Relaxed structures from a DFT study of these cases:
- pseudomorphic Ni on Al(100)
- Ni (Fm-3m)

They can include metastable forms and reference structures, such as a clean host or a free molecule. Learned potentials proposed many of the starting structures, and made any amorphous part.

Whole layers (Al9Ni), relaxed in r2SCAN+rVV10 with the first 2 atoms held:
10
Lattice="2.821 0 0 0 2.821 0 0 0 38" pbc="T T F"
Al 0 0 2
Al 1.411 1.411 3.995
Al 0 0 5.997
Al 1.411 1.411 7.989
Al 0 0 9.998
Al 1.411 1.411 11.999
Al 0 0 13.994
Al 1.411 1.411 16.022
Al 0 0 18.077
Ni 1.411 1.411 19.363

Whole layers (Al9Ni), relaxed in PBEsol with the first 2 atoms held:
10
Lattice="2.8386 0 0 0 2.8386 0 0 0 38.2364" pbc="T T F"
Al 0 0 2.012
Al 1.419 1.419 4.02
Al 0 0 6.029
Al 1.419 1.419 8.031
Al 0 0 10.047
Al 1.419 1.419 12.054
Al 0 0 14.057
Al 1.419 1.419 16.095
Al 0 0 18.159
Ni 1.419 1.419 19.425

Whole layers (Al9Ni), relaxed in rev-vdW-DF2 with the first 2 atoms held:
10
Lattice="2.8594 0 0 0 2.8594 0 0 0 38.5172" pbc="T T F"
Al 0 0 2.027
Al 1.43 1.43 4.049
Al 0 0 6.073
Al 1.43 1.43 8.089
Al 0 0 10.12
Al 1.43 1.43 12.14
Al 0 0 14.157
Al 1.43 1.43 16.213
Al 0 0 18.3
Ni 1.43 1.43 19.569

Whole layers (Al9Ni), relaxed in RPBE with the first 2 atoms held:
10
Lattice="2.8748 0 0 0 2.8748 0 0 0 38.725" pbc="T T F"
Al 0 0 2.038
Al 1.437 1.437 4.071
Al 0 0 6.107
Al 1.437 1.437 8.134
Al 0 0 10.175
Al 1.437 1.437 12.208
Al 0 0 14.236
Al 1.437 1.437 16.298
Al 0 0 18.393
Ni 1.437 1.437 19.706

Whole layers (Al9Ni2, net moment 1 μB), relaxed in r2SCAN+rVV10 with the first 2 atoms held:
11
Lattice="2.821 0 0 0 2.821 0 0 0 38" pbc="T T F"
Al 0 0 2
Al 1.411 1.411 3.995
Al 2.82 0 5.991
Al 1.409 1.411 7.974
Al 2.819 0 9.972
Al 1.408 1.411 11.957
Al 2.819 0 13.941
Al 1.406 1.411 15.967
Al 2.816 0 18.02
Ni 1.411 1.411 19.423
Ni 0.015 0 20.779

Whole layers (Al9Ni2, net moment 0.6 μB), relaxed in PBEsol with the first 2 atoms held:
11
Lattice="2.8386 0 0 0 2.8386 0 0 0 38.2364" pbc="T T F"
Al 0 0 2.012
Al 1.419 1.419 4.02
Al 0 0 6.02
Al 1.419 1.419 8.011
Al 0 0 10.014
Al 1.419 1.419 12.005
Al 0 0 13.998
Al 1.419 1.419 16.033
Al 0 0 18.094
Ni 1.419 1.419 19.453
Ni 0 0 20.754

Whole layers (Al9Ni2, net moment 0.6 μB), relaxed in rev-vdW-DF2 with the first 2 atoms held:
11
Lattice="2.8594 0 0 0 2.8594 0 0 0 38.5172" pbc="T T F"
Al 0 0 2.027
Al 1.43 1.43 4.049
Al 0 0 6.063
Al 1.429 1.43 8.066
Al 2.859 0 10.083
Al 1.429 1.43 12.085
Al 2.858 0 14.089
Al 1.429 1.43 16.145
Al 2.859 0 18.224
Ni 1.429 1.43 19.586
Ni 2.859 0 20.924

Whole layers (Al9Ni2, net moment 0.7 μB), relaxed in RPBE with the first 2 atoms held:
11
Lattice="2.8748 0 0 0 2.8748 0 0 0 38.725" pbc="T T F"
Al 0 0 2.038
Al 1.437 1.437 4.071
Al 0 0 6.1
Al 1.438 1.437 8.117
Al 0.001 0 10.148
Al 1.438 1.437 12.165
Al 0.001 0 14.183
Al 1.439 1.437 16.247
Al 0.002 0 18.338
Ni 1.439 1.437 19.746
Ni 0.002 0 21.133

Whole layers (Al9Ni3, net moment 1.5 μB), relaxed in r2SCAN+rVV10 with the first 2 atoms held:
12
Lattice="2.821 0 0 0 2.821 0 0 0 38" pbc="T T F"
Al 0 0 2
Al 1.411 1.411 3.995
Al 0 0.002 5.994
Al 1.411 1.413 7.982
Al 0 0.004 9.986
Al 1.411 1.417 11.98
Al 0 0.007 13.971
Al 1.411 1.419 15.999
Al 0.001 0.01 18.046
Ni 1.412 1.42 19.409
Ni 0.002 0.01 20.849
Ni 1.412 1.42 22.078

Whole layers (Al9Ni3, net moment 1.2 μB), relaxed in PBEsol with the first 2 atoms held:
12
Lattice="2.8386 0 0 0 2.8386 0 0 0 38.2364" pbc="T T F"
Al 0 0 2.012
Al 1.419 1.419 4.02
Al 0 0 6.028
Al 1.419 1.419 8.028
Al 0 0 10.043
Al 1.419 1.419 12.047
Al 0 0 14.048
Al 1.419 1.42 16.092
Al 0 0.001 18.161
Ni 1.419 1.42 19.512
Ni 0 0 20.909
Ni 1.419 1.42 22.112

Whole layers (Al9Ni3, net moment 1.2 μB), relaxed in rev-vdW-DF2 with the first 2 atoms held:
12
Lattice="2.8594 0 0 0 2.8594 0 0 0 38.5172" pbc="T T F"
Al 0 0 2.027
Al 1.43 1.43 4.049
Al 0 0 6.071
Al 1.43 1.43 8.084
Al 0 0 10.112
Al 1.43 1.43 12.127
Al 0 0.001 14.14
Al 1.43 1.43 16.202
Al 0 0.001 18.287
Ni 1.43 1.431 19.638
Ni 0 0.001 21.066
Ni 1.43 1.431 22.289

Whole layers (Al9Ni3, net moment 1.3 μB), relaxed in RPBE with the first 2 atoms held:
12
Lattice="2.8748 0 0 0 2.8748 0 0 0 38.725" pbc="T T F"
Al 0 0 2.038
Al 1.437 1.437 4.071
Al 0 0 6.103
Al 1.437 1.438 8.127
Al 0 0.001 10.166
Al 1.437 1.439 12.193
Al 2.875 0.002 14.217
Al 1.437 1.439 16.284
Al 2.874 0.002 18.378
Ni 1.437 1.44 19.769
Ni 2.874 0.002 21.25
Ni 1.437 1.44 22.523

Whole layers (Al9Ni, net moment 0.2 μB), relaxed in r2SCAN+rVV10 with the first 2 atoms held:
10
Lattice="2.821 0 0 0 2.821 0 0 0 38" pbc="T T F"
Al 0 0 2
Al 1.411 1.411 3.995
Al 0 0 5.988
Al 1.411 1.411 7.981
Al 0 0 9.981
Al 1.411 1.411 11.968
Al 0 0 13.974
Al 1.411 1.411 15.999
Ni 0 0 17.494
Al 1.411 1.411 18.904

Whole layers (Al9Ni), relaxed in PBEsol with the first 2 atoms held:
10
Lattice="2.8386 0 0 0 2.8386 0 0 0 38.2364" pbc="T T F"
Al 0 0 2.012
Al 1.419 1.419 4.02
Al 0 0 6.022
Al 1.419 1.419 8.025
Al 0 0 10.034
Al 1.419 1.419 12.029
Al 0 0 14.046
Al 1.419 1.419 16.087
Ni 0 0 17.573
Al 1.419 1.419 18.977

Whole layers (Al9Ni), relaxed in rev-vdW-DF2 with the first 2 atoms held:
10
Lattice="2.8594 0 0 0 2.8594 0 0 0 38.5172" pbc="T T F"
Al 0 0 2.027
Al 1.43 1.43 4.049
Al 0 0 6.065
Al 1.43 1.43 8.082
Al 0 0 10.103
Al 1.43 1.43 12.109
Al 0 0 14.142
Al 1.43 1.43 16.196
Ni 0 0 17.69
Al 1.43 1.43 19.109

Whole layers (Al9Ni), relaxed in RPBE with the first 2 atoms held:
10
Lattice="2.8748 0 0 0 2.8748 0 0 0 38.725" pbc="T T F"
Al 0 0 2.038
Al 1.437 1.437 4.071
Al 0 0 6.099
Al 1.437 1.437 8.127
Al 0 0 10.159
Al 1.437 1.437 12.178
Al 0 0 14.22
Al 1.437 1.437 16.285
Ni 0 0 17.807
Al 1.437 1.437 19.255
